Relaxed structures: P63/mmc Ti3SiC2(0001) on P-6m2 WC(10-11)

8 cells of Ti3SiC2(0001) on 6 of WC(10-11), with [1-540] along [11-2-3]; the film is strained by +2.2% and −0.8% in the plane and −0.5% along its normal. The learned potential PET-MAD placed the film on the substrate, for up to three pairs of terminations. DFT then relaxed up to 6 Å on each side of the interface, with the rest of the substrate held and the rest of the film rigid, and the same atoms of each slab alone.

The interface (74 C, 16 Si, 48 Ti and 42 W atoms), relaxed in r2SCAN+rVV10:
180
Lattice="-2.9049 7.5774 0 -7.2623 -3.7887 0 0 0 43.2" pbc="T T F"
C -7.265 -0.844 6.887
C -4.36 -0.844 6.887
C -8.717 2.945 6.887
C -5.812 2.945 6.887
C -2.908 2.945 6.887
C -4.36 6.734 6.887
W -5.808 -2.392 7.173
W -7.26 1.397 7.173
W -4.355 1.397 7.173
W -1.45 1.397 7.173
W -5.808 5.185 7.173
W -2.903 5.185 7.173
C -7.263 -2.931 8.73
C -8.715 0.858 8.73
C -5.81 0.858 8.73
C -2.905 0.858 8.73
C -7.263 4.646 8.73
C -4.358 4.646 8.73
W -7.263 -0.765 9.022
W -4.358 -0.765 9.022
W -8.716 3.023 9.022
W -5.811 3.023 9.022
W -2.906 3.023 9.022
W -4.358 6.812 9.022
C -5.811 -1.276 10.625
C -2.906 -1.276 10.625
C -7.264 2.513 10.625
C -4.359 2.513 10.625
C -1.454 2.513 10.625
C -2.906 6.301 10.625
W -7.262 -2.887 10.929
W -8.715 0.901 10.929
W -5.81 0.901 10.929
W -2.905 0.901 10.929
W -7.262 4.69 10.929
W -4.357 4.69 10.929
C -7.262 0.393 12.508
C -4.357 0.393 12.508
C -1.453 0.393 12.508
C -8.715 4.182 12.508
C -5.81 4.182 12.508
C -2.905 4.182 12.508
W -5.81 -1.223 12.822
W -2.905 -1.223 12.822
W -7.262 2.566 12.822
W -4.357 2.566 12.822
W -1.453 2.566 12.822
W -2.905 6.355 12.822
C -7.266 -1.722 14.396
C -4.359 -1.722 14.392
C -8.716 2.063 14.39
C -5.811 2.063 14.395
C -2.906 2.064 14.401
C -4.358 5.854 14.391
W -7.265 0.448 14.703
W -4.358 0.45 14.701
W -1.458 0.448 14.697
W -8.721 4.238 14.691
W -5.812 4.236 14.693
W -2.906 4.235 14.699
C -7.263 3.74 16.236
C -4.358 3.732 16.245
C -2.911 7.53 16.248
C -5.813 -0.049 16.275
C -2.912 -0.045 16.269
C -1.461 3.725 16.262
W -7.281 -1.685 16.61
W -4.362 -1.672 16.594
W -8.706 2.126 16.59
W -5.812 2.119 16.605
W -2.919 2.105 16.626
W -4.351 5.912 16.59
C -5.826 -2.216 18.212
C -7.247 1.675 18.229
C -5.798 5.399 18.202
C -2.887 5.443 18.208
C -4.38 1.627 18.348
C -1.48 1.598 18.312
W -8.726 0.032 18.38
W -5.899 -0.033 18.396
W -2.971 -0.041 18.424
W -0.023 -0.003 18.408
W -7.244 3.819 18.377
W -4.326 3.824 18.37
Ti -6.662 2.165 20.531
Ti -5.577 5.047 20.543
Ti -2.51 5.502 20.518
Ti -3.54 2.618 20.64
Ti -8.633 4.572 20.627
Ti -7.704 -0.699 20.726
Ti -4.576 -0.143 20.729
Ti -1.521 0.33 20.698
C -4.318 -1.92 21.722
C -6.327 0.458 21.741
C -8.327 2.797 21.687
C -5.239 3.274 21.702
C -2.16 3.755 21.726
C -4.15 6.122 21.697
C -7.386 -2.408 21.782
C -3.215 0.933 21.8
Ti -6.005 -1.291 23.034
Ti -2.915 -0.832 23.027
Ti -8.034 1.087 22.983
Ti -4.949 1.575 23.016
Ti -1.853 2.034 23.042
Ti -9.993 3.421 23.011
Ti -6.917 3.898 22.98
Ti -3.852 4.388 22.977
C -7.713 -0.657 24.299
C -4.626 -0.182 24.294
C -1.537 0.287 24.293
C -6.629 2.179 24.287
C -3.542 2.659 24.298
C -8.617 4.543 24.284
C -5.538 5.016 24.28
C -2.452 5.489 24.281
Ti -7.41 -2.4 25.385
Ti -4.323 -1.927 25.385
Ti -6.32 0.441 25.385
Ti -3.234 0.915 25.385
Ti -8.317 2.809 25.385
Ti -5.231 3.283 25.385
Ti -2.144 3.756 25.385
Ti -4.142 6.124 25.385
Si -6.006 -1.305 27.4
Si -2.919 -0.831 27.4
Si -8.003 1.063 27.4
Si -4.916 1.537 27.4
Si -1.83 2.01 27.4
Si -10 3.431 27.4
Si -6.913 3.905 27.4
Si -3.827 4.378 27.4
Ti -7.411 -2.398 29.415
Ti -4.324 -1.925 29.415
Ti -6.322 0.443 29.415
Ti -3.235 0.917 29.415
Ti -8.319 2.811 29.415
Ti -5.232 3.285 29.415
Ti -2.146 3.759 29.415
Ti -4.143 6.126 29.415
C -7.716 -0.659 30.516
C -4.629 -0.186 30.516
C -1.543 0.288 30.516
C -6.627 2.182 30.516
C -3.54 2.656 30.516
C -8.624 4.55 30.516
C -5.537 5.024 30.516
C -2.451 5.497 30.516
Ti -6.022 -1.291 31.8
Ti -2.936 -0.817 31.8
Ti -8.019 1.077 31.8
Ti -4.933 1.551 31.8
Ti -1.846 2.024 31.8
Ti -10.016 3.445 31.8
Ti -6.93 3.919 31.8
Ti -3.844 4.392 31.8
C -7.415 -2.394 33.072
C -4.328 -1.92 33.072
C -6.325 0.448 33.072
C -3.239 0.921 33.072
C -8.322 2.816 33.072
C -5.236 3.289 33.072
C -2.15 3.763 33.072
C -4.147 6.131 33.072
Ti -7.719 -0.657 34.179
Ti -4.633 -0.183 34.179
Ti -1.546 0.29 34.179
Ti -6.63 2.185 34.179
Ti -3.543 2.658 34.179
Ti -8.627 4.553 34.179
Ti -5.54 5.026 34.179
Ti -2.454 5.5 34.179
Si -6.037 -1.292 36.331
Si -2.951 -0.818 36.331
Si -8.034 1.076 36.331
Si -4.948 1.55 36.331
Si -1.861 2.023 36.331
Si -10.031 3.444 36.331
Si -6.945 3.918 36.331
Si -3.858 4.391 36.331

The strained slab of P63/mmc Ti3SiC2(0001) alone (32 C, 16 Si and 48 Ti atoms), relaxed in r2SCAN+rVV10:
96
Lattice="-2.9049 7.5774 0 -7.2623 -3.7887 0 0 0 28.8" pbc="T T F"
Ti -7.718 -0.656 6.569
Ti -4.631 -0.183 6.569
Ti -1.545 0.291 6.568
Ti -6.629 2.185 6.569
Ti -3.542 2.659 6.569
Ti -8.626 4.553 6.568
Ti -5.539 5.027 6.569
Ti -2.453 5.5 6.568
C -7.413 -2.396 7.59
C -4.327 -1.923 7.589
C -6.324 0.445 7.589
C -3.237 0.919 7.588
C -8.321 2.813 7.589
C -5.235 3.287 7.589
C -2.148 3.761 7.589
C -4.145 6.128 7.589
Ti -6.025 -1.29 8.924
Ti -2.939 -0.816 8.924
Ti -8.022 1.078 8.924
Ti -4.936 1.552 8.924
Ti -1.85 2.026 8.924
Ti -10.019 3.446 8.924
Ti -6.933 3.92 8.925
Ti -3.846 4.393 8.924
C -7.718 -0.658 10.182
C -4.632 -0.185 10.182
C -1.545 0.289 10.182
C -6.629 2.183 10.182
C -3.542 2.657 10.182
C -8.626 4.551 10.182
C -5.54 5.025 10.182
C -2.453 5.498 10.182
Ti -7.411 -2.399 11.276
Ti -4.324 -1.925 11.276
Ti -6.321 0.443 11.276
Ti -3.235 0.916 11.276
Ti -8.319 2.811 11.276
Ti -5.232 3.284 11.276
Ti -2.146 3.758 11.276
Ti -4.143 6.126 11.276
Si -6.007 -1.303 13.291
Si -2.92 -0.83 13.291
Si -8.004 1.065 13.291
Si -4.917 1.538 13.291
Si -1.831 2.012 13.291
Si -10.001 3.433 13.291
Si -6.915 3.906 13.291
Si -3.828 4.38 13.291
Ti -7.412 -2.397 15.306
Ti -4.326 -1.923 15.306
Ti -6.323 0.445 15.306
Ti -3.236 0.918 15.306
Ti -8.32 2.813 15.306
Ti -5.233 3.286 15.306
Ti -2.147 3.76 15.306
Ti -4.144 6.128 15.306
C -7.717 -0.658 16.407
C -4.63 -0.184 16.407
C -1.544 0.289 16.407
C -6.628 2.184 16.407
C -3.541 2.657 16.407
C -8.625 4.552 16.407
C -5.538 5.025 16.407
C -2.452 5.499 16.407
Ti -6.023 -1.289 17.69
Ti -2.937 -0.816 17.69
Ti -8.02 1.079 17.69
Ti -4.934 1.552 17.69
Ti -1.847 2.026 17.69
Ti -10.018 3.447 17.69
Ti -6.931 3.92 17.69
Ti -3.845 4.394 17.69
C -7.416 -2.392 18.962
C -4.329 -1.919 18.962
C -6.326 0.449 18.962
C -3.24 0.923 18.962
C -8.323 2.817 18.962
C -5.237 3.291 18.962
C -2.151 3.764 18.962
C -4.148 6.132 18.962
Ti -7.72 -0.655 20.069
Ti -4.634 -0.182 20.069
Ti -1.547 0.292 20.069
Ti -6.631 2.186 20.069
Ti -3.545 2.66 20.069
Ti -8.628 4.554 20.069
Ti -5.542 5.028 20.069
Ti -2.455 5.501 20.069
Si -6.038 -1.29 22.222
Si -2.952 -0.816 22.222
Si -8.035 1.078 22.222
Si -4.949 1.551 22.222
Si -1.862 2.025 22.222
Si -10.032 3.446 22.222
Si -6.946 3.919 22.222
Si -3.86 4.393 22.222

The interface (74 C, 16 Si, 48 Ti and 42 W atoms), relaxed in r2SCAN+rVV10:
180
Lattice="-2.9049 7.5774 0 -7.2623 -3.7887 0 0 0 43.2" pbc="T T F"
C -7.265 -0.844 7.202
C -4.36 -0.844 7.202
C -8.717 2.945 7.202
C -5.812 2.945 7.202
C -2.908 2.945 7.202
C -4.36 6.734 7.202
W -5.808 -2.392 7.489
W -7.26 1.397 7.489
W -4.355 1.397 7.489
W -1.45 1.397 7.489
W -5.808 5.185 7.489
W -2.903 5.185 7.489
C -7.263 -2.931 9.045
C -8.715 0.858 9.045
C -5.81 0.858 9.045
C -2.905 0.858 9.045
C -7.263 4.646 9.045
C -4.358 4.646 9.045
W -7.263 -0.765 9.337
W -4.358 -0.765 9.337
W -8.716 3.023 9.337
W -5.811 3.023 9.337
W -2.906 3.023 9.337
W -4.358 6.812 9.337
C -5.811 -1.276 10.94
C -2.906 -1.276 10.94
C -7.264 2.513 10.94
C -4.359 2.513 10.94
C -1.454 2.513 10.94
C -2.906 6.301 10.94
W -7.262 -2.887 11.244
W -8.715 0.901 11.244
W -5.81 0.901 11.244
W -2.905 0.901 11.244
W -7.262 4.69 11.244
W -4.357 4.69 11.244
C -7.262 0.393 12.823
C -4.357 0.393 12.823
C -1.453 0.393 12.823
C -8.715 4.182 12.823
C -5.81 4.182 12.823
C -2.905 4.182 12.823
W -5.81 -1.223 13.137
W -2.905 -1.223 13.137
W -7.262 2.566 13.137
W -4.357 2.566 13.137
W -1.453 2.566 13.137
W -2.905 6.355 13.137
C -7.264 -1.726 14.71
C -4.358 -1.726 14.71
C -8.714 2.061 14.709
C -5.811 2.061 14.72
C -2.909 2.06 14.716
C -4.358 5.853 14.704
W -7.263 0.451 15.016
W -4.359 0.451 15.021
W -1.456 0.451 15.013
W -8.715 4.235 15.01
W -5.811 4.231 15.014
W -2.909 4.23 15.011
C -5.813 -0.06 16.597
C -2.914 -0.044 16.595
C -7.256 3.733 16.583
C -4.354 3.738 16.582
C -1.461 3.726 16.57
C -2.905 7.529 16.575
W -7.258 -1.682 16.91
W -4.362 -1.683 16.894
W -8.713 2.123 16.891
W -5.8 2.127 16.929
W -2.914 2.118 16.93
W -4.359 5.911 16.88
C -7.239 1.619 18.448
C -5.819 5.384 18.439
C -2.905 5.414 18.387
C -5.806 -2.202 18.496
C -4.354 1.615 18.522
C -1.464 1.604 18.48
W -8.644 0.012 18.696
W -5.832 -0.048 18.747
W -2.976 7.529 18.742
W -2.958 -0.065 18.771
W -7.302 3.796 18.781
W -4.332 3.859 18.77
Si -4.748 -1.717 20.303
Si -7.096 1.368 20.443
Si -1.312 1.658 20.394
Si -4.565 6.138 20.419
Si -4.053 1.689 20.46
Si -8.929 3.033 20.674
Si -5.803 3.487 20.726
Si -2.737 3.804 20.721
Ti -6.626 -0.998 22.43
Ti -3.487 -0.558 22.423
Ti -0.432 -0.064 22.456
Ti -7.524 4.228 22.501
Ti -8.642 1.348 22.561
Ti -5.557 1.814 22.575
Ti -2.477 2.261 22.62
Ti -4.43 4.663 22.558
C -6.325 -2.722 23.571
C -8.299 -0.408 23.611
C -5.228 0.042 23.555
C -2.143 0.518 23.607
C -7.24 2.47 23.639
C -6.134 5.321 23.611
C -3.045 5.786 23.635
C -4.16 2.918 23.672
Ti -4.927 -1.644 24.872
Ti -6.935 0.704 24.897
Ti -3.851 1.165 24.907
Ti -0.739 1.658 24.886
Ti -8.923 3.099 24.896
Ti -5.843 3.563 24.907
Ti -2.752 4.03 24.917
Ti -4.743 6.404 24.889
C -6.624 -1.023 26.169
C -3.537 -0.549 26.169
C -0.451 -0.076 26.169
C -8.621 1.345 26.169
C -5.534 1.819 26.169
C -2.448 2.292 26.169
C -7.531 4.187 26.169
C -4.445 4.66 26.169
Ti -6.319 -2.761 27.27
Ti -8.316 -0.393 27.27
Ti -5.229 0.08 27.27
Ti -2.143 0.554 27.27
Ti -7.227 2.448 27.27
Ti -4.14 2.922 27.27
Ti -6.137 5.29 27.27
Ti -3.051 5.763 27.27
Si -4.915 -1.665 29.286
Si -6.912 0.703 29.286
Si -3.826 1.176 29.286
Si -0.74 1.65 29.286
Si -8.91 3.07 29.286
Si -5.823 3.544 29.286
Si -2.737 4.018 29.286
Si -4.734 6.386 29.286
Ti -6.32 -2.759 31.301
Ti -8.317 -0.391 31.301
Ti -5.231 0.083 31.301
Ti -2.144 0.556 31.301
Ti -7.228 2.451 31.301
Ti -4.141 2.924 31.301
Ti -6.138 5.292 31.301
Ti -3.052 5.766 31.301
C -6.625 -1.021 32.393
C -3.538 -0.548 32.393
C -0.452 -0.074 32.393
C -8.622 1.347 32.393
C -5.535 1.82 32.393
C -2.449 2.294 32.393
C -7.532 4.188 32.393
C -4.446 4.662 32.393
Ti -4.934 -1.65 33.662
Ti -6.931 0.718 33.662
Ti -3.845 1.192 33.662
Ti -0.759 1.665 33.662
Ti -8.929 3.086 33.662
Ti -5.842 3.56 33.662
Ti -2.756 4.033 33.662
Ti -4.753 6.401 33.662
C -6.326 -2.755 34.978
C -8.323 -0.387 34.978
C -5.237 0.087 34.978
C -2.151 0.56 34.978
C -7.234 2.454 34.978
C -4.148 2.928 34.978
C -6.145 5.296 34.978
C -3.058 5.769 34.978
Ti -6.637 -1.012 35.997
Ti -3.551 -0.538 35.997
Ti -0.464 -0.064 35.997
Ti -8.634 1.356 35.997
Ti -5.548 1.83 35.997
Ti -2.462 2.303 35.997
Ti -7.545 4.198 35.997
Ti -4.459 4.671 35.997

The strained slab of P63/mmc Ti3SiC2(0001) alone (32 C, 16 Si and 48 Ti atoms), relaxed in r2SCAN+rVV10:
96
Lattice="-2.9049 7.5774 0 -7.2623 -3.7887 0 0 0 30.24" pbc="T T F"
Si -4.323 2.708 7.222
Si -4.086 0.37 7.314
Si -1.726 -0.064 7.406
Si -2.296 3.797 7.432
Si -7.813 -1.726 7.519
Si -5.197 -1.727 7.512
Si -6.192 3.897 7.618
Si -2.776 6.087 7.605
Ti -5.508 1.841 9.602
Ti -2.401 2.272 9.64
Ti -4.404 4.633 9.582
Ti -6.589 -1.039 9.718
Ti -3.513 -0.577 9.673
Ti -0.458 -0.075 9.709
Ti -8.677 1.353 9.666
Ti -7.522 4.203 9.665
C -8.318 -0.397 10.741
C -5.191 0.085 10.731
C -7.216 2.435 10.702
C -4.134 2.909 10.703
C -6.109 5.265 10.733
C -6.31 -2.753 10.753
C -2.136 0.544 10.758
C -3.042 5.744 10.777
Ti -4.902 -1.662 12.043
Ti -6.911 0.719 12.015
Ti -3.827 1.178 12.017
Ti -0.749 1.654 12.045
Ti -8.906 3.068 12.033
Ti -5.817 3.545 12.01
Ti -2.742 4.011 12.022
Ti -4.728 6.368 12.028
C -6.608 -1.035 13.296
C -3.521 -0.561 13.296
C -0.435 -0.088 13.296
C -8.605 1.333 13.296
C -5.518 1.807 13.296
C -2.432 2.28 13.296
C -7.515 4.175 13.296
C -4.429 4.648 13.296
Ti -6.303 -2.773 14.397
Ti -8.3 -0.405 14.397
Ti -5.213 0.068 14.397
Ti -2.127 0.542 14.397
Ti -7.211 2.436 14.397
Ti -4.124 2.91 14.397
Ti -6.121 5.278 14.397
Ti -3.035 5.751 14.397
Si -4.899 -1.677 16.413
Si -6.896 0.691 16.413
Si -3.81 1.164 16.413
Si -0.724 1.638 16.413
Si -8.894 3.058 16.413
Si -5.807 3.532 16.413
Si -2.721 4.006 16.413
Si -4.718 6.374 16.413
Ti -6.304 -2.771 18.428
Ti -8.301 -0.403 18.428
Ti -5.215 0.071 18.428
Ti -2.128 0.544 18.428
Ti -7.212 2.439 18.428
Ti -4.125 2.912 18.428
Ti -6.122 5.28 18.428
Ti -3.036 5.754 18.428
C -6.609 -1.033 19.52
C -3.522 -0.56 19.52
C -0.436 -0.086 19.52
C -8.606 1.335 19.52
C -5.519 1.808 19.52
C -2.433 2.282 19.52
C -7.516 4.176 19.52
C -4.43 4.65 19.52
Ti -4.918 -1.662 20.789
Ti -6.915 0.706 20.789
Ti -3.829 1.18 20.789
Ti -0.743 1.653 20.789
Ti -8.913 3.074 20.789
Ti -5.826 3.548 20.789
Ti -2.74 4.021 20.789
Ti -4.737 6.389 20.789
C -6.31 -2.767 22.105
C -8.307 -0.399 22.105
C -5.221 0.074 22.105
C -2.135 0.548 22.105
C -7.218 2.442 22.105
C -4.132 2.916 22.105
C -6.129 5.284 22.105
C -3.042 5.758 22.105
Ti -6.621 -1.024 23.124
Ti -3.535 -0.55 23.124
Ti -0.449 -0.076 23.124
Ti -8.618 1.344 23.124
Ti -5.532 1.818 23.124
Ti -2.446 2.292 23.124
Ti -7.529 4.186 23.124
Ti -4.443 4.659 23.124
